Relaxed point defects in KNaBa7TeAl12O24 (R3m)

Each is one defect in a periodic cell, named by the atoms that it adds and removes. Nearby atoms may have rearranged, and its site needn't be the most stable one. Unless it was free, the lattice is the bulk crystal's, which may come from another functional.

One Ba vacancy (Al24Ba13K2Na2O48Te2), relaxed in r2SCAN:
91
Lattice="6.763 11.7139 0 6.763 -11.7139 0 0 15.6185 -11.1087" pbc="T T T"
O 4.561 7.897 -11.097
O 9.068 7.977 -11.092
O 11.149 11.584 -11.092
O 2.374 11.708 -11.065
O 4.572 15.515 -11.066
O 8.966 15.526 -11.097
Ba 6.81 19.494 -10.494
O 4.454 18.154 -10.258
O 6.793 22.205 -10.257
O 9.159 18.138 -10.203
Na 3.511 13.59 -9.911
Al 5.067 16.579 -9.78
Al 8.496 16.582 -9.786
Al 3.437 19.481 -9.775
Al 10.175 19.49 -9.786
Al 5.135 22.422 -9.775
Al 8.463 22.461 -9.78
Ba 6.814 8.222 -9.616
Ba 9.807 13.411 -9.616
O 6.789 16.81 -9.545
O 9.124 20.854 -9.545
O 4.507 20.824 -9.444
K 7.043 3.733 -8.868
O 4.375 7.639 -8.333
O 9.237 7.565 -8.326
O 11.591 11.643 -8.325
O 9.094 15.816 -8.332
O 4.504 15.996 -8.25
O 1.922 11.526 -8.249
Te 6.966 11.595 -8.111
O 2.493 14.177 -7.634
O 6.791 6.757 -7.376
O 11.074 14.169 -7.384
Ba 3.681 9.962 -7.147
Ba 6.737 15.255 -7.148
Al 5.169 1.006 -6.97
Al 3.444 3.901 -6.985
Al 8.476 6.732 -6.969
Al 5.104 6.779 -6.983
Ba 10.056 9.81 -7.045
Al 1.706 12.751 -7.029
Al 3.334 15.572 -7.03
O 6.814 1.488 -6.614
O 4.626 5.137 -6.626
O 8.88 5.066 -6.613
Na 6.706 3.937 -5.986
O 4.576 0.125 -5.557
O 9.11 0.264 -5.57
O 11.088 3.689 -5.571
O 2.4 3.82 -5.571
O 4.648 7.723 -5.57
O 8.945 7.685 -5.556
O 4.41 10.328 -4.609
O 9.216 10.296 -4.56
O 6.785 14.442 -4.61
Ba 6.823 11.676 -4.493
Al 3.462 -0.022 -4.209
Al 8.512 8.724 -4.209
Al 5.083 8.754 -4.231
Al 3.406 11.711 -4.212
Al 5.085 14.62 -4.213
Al 8.485 14.645 -4.231
Ba 3.852 5.584 -3.988
O 6.798 9.026 -3.98
O 9.106 13.024 -3.977
Ba 6.815 0.579 -3.943
Ba 9.669 5.52 -3.944
O 4.549 12.99 -3.873
Te 6.728 3.924 -2.867
O 9.194 -0.122 -2.772
O 2.105 3.804 -2.77
O 11.465 3.81 -2.772
O 4.52 7.985 -2.769
O 4.407 -0.084 -2.747
O 9.037 7.937 -2.747
O 6.785 -1.013 -1.754
O 11.031 6.341 -1.753
O 2.482 6.374 -1.835
Al 3.401 -3.904 -1.382
Al 5.08 -0.997 -1.383
Al 8.483 -0.995 -1.421
Al 1.706 4.875 -1.434
Al 11.864 4.861 -1.421
Al 3.392 7.795 -1.434
K 6.757 -3.904 -1.261
Ba 2.98 1.683 -1.28
Ba 6.794 8.288 -1.281
O 4.493 -2.596 -1.16
Ba 10.707 1.626 -1.233
O 6.786 -6.577 -1.112
O 9.087 -2.592 -1.112
